Relaxed structures: P63/mmc Zr2N2S(0001) on I41/amd TiO2(101)

5 cells of Zr2N2S(0001) on 3 of TiO2(101), with [11-20] along [010]; the film is strained by +4.8% and −1.8% in the plane and −0.9% along its normal. The learned potential PET-MAD placed the film on the substrate, for up to three pairs of terminations. DFT then relaxed up to 6 Å on each side of the interface, with the rest of the substrate held and the rest of the film rigid, and the same atoms of each slab alone.

The interface (40 N, 72 O, 20 S, 36 Ti and 40 Zr atoms), relaxed in r2SCAN+rVV10:
208
Lattice="3.7853 0 0 -1.8927 15.3624 0 0 0 60.48" pbc="T T F"
O -0.004 0.949 7.64
O 1.888 6.07 7.64
O -0.004 11.191 7.64
O 1.89 3.062 8.273
O -0.002 8.183 8.273
O 1.89 13.304 8.273
Ti -0.004 2.561 8.495
Ti 1.889 7.681 8.495
Ti -0.004 12.802 8.495
O -0.003 4.516 9.044
O 1.89 9.636 9.044
O -0.003 14.757 9.044
Ti 1.884 4.893 9.063
Ti -0.009 10.013 9.063
Ti 1.884 15.134 9.063
O -0.002 1.625 10.004
O 1.891 6.746 10.004
O -0.002 11.867 10.004
O 1.891 4.502 11.101
O -0.001 9.622 11.101
O 1.891 14.743 11.101
Ti 0.004 1.137 11.899
Ti 1.897 6.258 11.899
Ti 0.004 11.379 11.899
O 1.893 1.54 12.025
O 0 6.661 12.025
O 1.893 11.782 12.025
O 0 3.019 12.58
O 1.893 8.139 12.58
O 0 13.26 12.58
Ti 1.893 3.386 12.726
Ti 0 8.506 12.726
Ti 1.893 13.627 12.726
O 0 0.108 13.459
O 1.893 5.229 13.459
O 0 10.35 13.459
O 1.893 3.053 14.631
O 0 8.174 14.631
O 1.893 13.295 14.631
Ti 1.893 4.897 15.364
Ti 0 10.018 15.364
Ti 1.893 15.138 15.364
O 1.893 0.143 15.51
O 0 5.264 15.51
O 1.893 10.384 15.51
O 0 1.62 16.097
O 1.893 6.74 16.097
O 0 11.861 16.097
Ti 1.893 1.986 16.243
Ti 0 7.107 16.243
Ti 1.893 12.228 16.243
O 1.893 3.83 16.977
O 0 8.951 16.977
O 1.893 14.072 16.977
O 1.893 1.654 18.148
O 0 6.775 18.148
O 1.893 11.896 18.148
Ti 1.893 3.498 18.881
Ti 0 8.618 18.881
Ti 1.893 13.739 18.881
O 0 3.865 19.027
O 1.893 8.985 19.027
O 0 14.106 19.027
O 0 0.221 19.615
O 1.893 5.341 19.615
O 0 10.462 19.615
Ti 1.893 0.588 19.761
Ti 0 5.708 19.761
Ti 1.893 10.829 19.761
O 1.893 2.431 20.494
O 0 7.552 20.494
O 1.893 12.673 20.494
O 1.893 0.255 21.665
O 0 5.376 21.665
O 1.893 10.496 21.665
Ti 1.893 2.099 22.399
Ti 0 7.219 22.399
Ti 1.893 12.34 22.399
O 1.883 7.601 22.545
O 0.022 2.454 22.553
O -0.025 12.729 22.566
O 1.93 3.929 23.138
O -0.024 9.062 23.139
O 1.885 14.178 23.188
Ti 0.029 4.281 23.277
Ti 1.87 9.421 23.279
Ti -0.008 14.552 23.355
O 0.036 6.141 23.898
O 1.711 11.279 24.033
O 1.917 1.063 24.058
O 0.182 4.051 25.22
O 1.847 9.101 25.172
O 0.032 14.304 25.272
Ti 0.247 5.965 25.733
O 2.071 6.281 25.779
Ti 1.885 0.753 25.94
Ti 1.69 10.807 25.894
O -0.363 11.413 26.012
O 0.115 1.392 26.064
O 0.2 7.666 26.695
Ti 2.1 7.9 26.915
Ti 0.263 3.209 27.007
Ti -0.524 13.149 27.069
O 2.133 2.672 27.189
O 1.377 12.523 27.219
O 0.085 5.146 27.413
O -0.672 14.974 27.441
O 2.198 9.613 27.55
N 2.216 7.04 28.782
N 0.447 3.463 28.997
N -0.724 12.971 29.011
N 2.774 0.67 29.262
Zr 0.374 5.852 29.292
N 0.572 10.112 29.394
Zr 1.064 12.037 29.52
Zr -0.961 15.094 29.538
Zr 2.403 2.636 29.562
Zr 2.474 9.122 29.625
S 2.429 4.86 31.201
S 0.544 7.839 31.349
S 0.799 13.997 31.433
S 0.7 1.731 31.498
S -1.243 11.017 31.558
Zr 2.541 2.774 33.3
Zr 0.641 5.876 33.288
Zr 2.536 8.933 33.312
Zr 0.662 11.997 33.312
Zr -1.226 15.071 33.32
N 2.559 0.702 33.744
N 0.644 3.798 33.7
N 2.528 6.828 33.716
N 0.645 9.884 33.746
N -1.223 13.001 33.752
N 2.544 2.828 35.462
N 0.651 5.9 35.462
N 2.544 8.973 35.462
N 0.651 12.045 35.462
N -1.242 15.117 35.462
Zr 2.545 0.735 35.888
Zr 0.653 3.807 35.888
Zr 2.545 6.88 35.888
Zr 0.653 9.952 35.888
Zr -1.24 13.025 35.888
S 0.652 1.792 37.777
S 2.545 4.864 37.777
S 0.652 7.937 37.777
S -1.241 11.009 37.777
S 0.652 14.082 37.777
Zr 2.544 0.738 39.665
Zr 0.651 3.81 39.665
Zr 2.544 6.883 39.665
Zr 0.651 9.955 39.665
Zr -1.242 13.027 39.665
N 2.544 2.831 40.092
N 0.651 5.903 40.092
N 2.544 8.976 40.092
N 0.651 12.048 40.092
N -1.242 15.121 40.092
N 2.545 0.701 41.827
N 0.652 3.774 41.827
N 2.545 6.846 41.827
N 0.652 9.918 41.827
N -1.24 12.991 41.827
Zr 2.543 2.794 42.254
Zr 0.65 5.867 42.254
Zr 2.543 8.939 42.254
Zr 0.65 12.011 42.254
Zr -1.242 15.084 42.254
S 0.652 1.736 44.143
S 2.544 4.809 44.143
S 0.652 7.881 44.143
S -1.241 10.954 44.143
S 0.652 14.026 44.143
Zr 2.545 2.791 46.031
Zr 0.652 5.863 46.031
Zr 2.545 8.936 46.031
Zr 0.652 12.008 46.031
Zr -1.24 15.081 46.031
N 2.545 0.698 46.458
N 0.652 3.77 46.458
N 2.545 6.843 46.458
N 0.652 9.915 46.458
N -1.24 12.987 46.458
N 2.544 2.828 48.193
N 0.651 5.9 48.193
N 2.544 8.973 48.193
N 0.651 12.045 48.193
N -1.242 15.117 48.193
Zr 2.543 0.734 48.608
Zr 0.65 3.807 48.608
Zr 2.543 6.879 48.608
Zr 0.65 9.952 48.608
Zr -1.242 13.024 48.608
S 0.653 1.792 50.496
S 2.546 4.865 50.496
S 0.653 7.937 50.496
S -1.24 11.01 50.496
S 0.653 14.082 50.496
Zr 2.55 0.746 52.359
Zr 0.658 3.818 52.359
Zr 2.55 6.891 52.359
Zr 0.658 9.963 52.359
Zr -1.235 13.036 52.359
N 2.55 2.816 52.868
N 0.657 5.888 52.868
N 2.55 8.961 52.868
N 0.657 12.033 52.868
N -1.236 15.106 52.868

The strained slab of P63/mmc Zr2N2S(0001) alone (40 N, 20 S and 40 Zr atoms), relaxed in r2SCAN+rVV10:
100
Lattice="3.7853 0 0 -1.8927 15.3624 0 0 0 38.4" pbc="T T F"
N 2.548 0.696 7.299
N 0.655 3.768 7.299
N 2.55 6.841 7.3
N 0.656 9.913 7.3
N -1.237 12.986 7.3
Zr 2.549 2.757 7.795
Zr 0.657 5.829 7.795
Zr 2.552 8.902 7.795
Zr 0.658 11.974 7.795
Zr -1.235 15.046 7.795
S 0.653 1.729 9.663
S 2.546 4.801 9.663
S 0.653 7.874 9.663
S -1.24 10.946 9.663
S 0.653 14.019 9.663
Zr 2.543 2.778 11.547
Zr 0.651 5.851 11.547
Zr 2.543 8.923 11.547
Zr 0.651 11.996 11.547
Zr -1.242 15.068 11.547
N 2.543 0.69 11.973
N 0.651 3.762 11.973
N 2.544 6.835 11.973
N 0.651 9.907 11.974
N -1.242 12.98 11.973
N 2.542 2.82 13.701
N 0.65 5.893 13.701
N 2.542 8.965 13.701
N 0.65 12.038 13.701
N -1.243 15.11 13.701
Zr 2.544 0.727 14.127
Zr 0.651 3.8 14.127
Zr 2.544 6.872 14.127
Zr 0.651 9.945 14.127
Zr -1.241 13.017 14.127
S 0.651 1.784 16.017
S 2.543 4.857 16.017
S 0.651 7.929 16.017
S -1.242 11.002 16.017
S 0.651 14.074 16.017
Zr 2.542 0.73 17.905
Zr 0.65 3.802 17.905
Zr 2.542 6.875 17.905
Zr 0.65 9.947 17.905
Zr -1.243 13.02 17.905
N 2.542 2.823 18.331
N 0.65 5.896 18.331
N 2.542 8.968 18.331
N 0.65 12.041 18.331
N -1.243 15.113 18.331
N 2.544 0.694 20.067
N 0.651 3.766 20.067
N 2.544 6.838 20.067
N 0.651 9.911 20.067
N -1.242 12.983 20.067
Zr 2.542 2.786 20.494
Zr 0.649 5.859 20.494
Zr 2.542 8.931 20.494
Zr 0.649 12.004 20.494
Zr -1.243 15.076 20.494
S 0.65 1.728 22.383
S 2.543 4.801 22.383
S 0.65 7.873 22.383
S -1.242 10.946 22.383
S 0.65 14.018 22.383
Zr 2.544 2.783 24.27
Zr 0.651 5.856 24.27
Zr 2.544 8.928 24.27
Zr 0.651 12.001 24.27
Zr -1.242 15.073 24.27
N 2.544 0.69 24.698
N 0.651 3.763 24.698
N 2.544 6.835 24.698
N 0.651 9.907 24.698
N -1.242 12.98 24.698
N 2.542 2.82 26.433
N 0.65 5.893 26.433
N 2.542 8.965 26.433
N 0.65 12.038 26.433
N -1.243 15.11 26.433
Zr 2.542 0.727 26.848
Zr 0.649 3.799 26.848
Zr 2.542 6.872 26.848
Zr 0.649 9.944 26.848
Zr -1.244 13.017 26.848
S 0.652 1.785 28.735
S 2.544 4.857 28.735
S 0.652 7.93 28.735
S -1.241 11.002 28.735
S 0.652 14.075 28.735
Zr 2.549 0.738 30.599
Zr 0.657 3.811 30.599
Zr 2.549 6.883 30.599
Zr 0.656 9.956 30.599
Zr -1.236 13.028 30.599
N 2.549 2.808 31.107
N 0.656 5.881 31.107
N 2.549 8.953 31.107
N 0.656 12.026 31.107
N -1.237 15.098 31.107
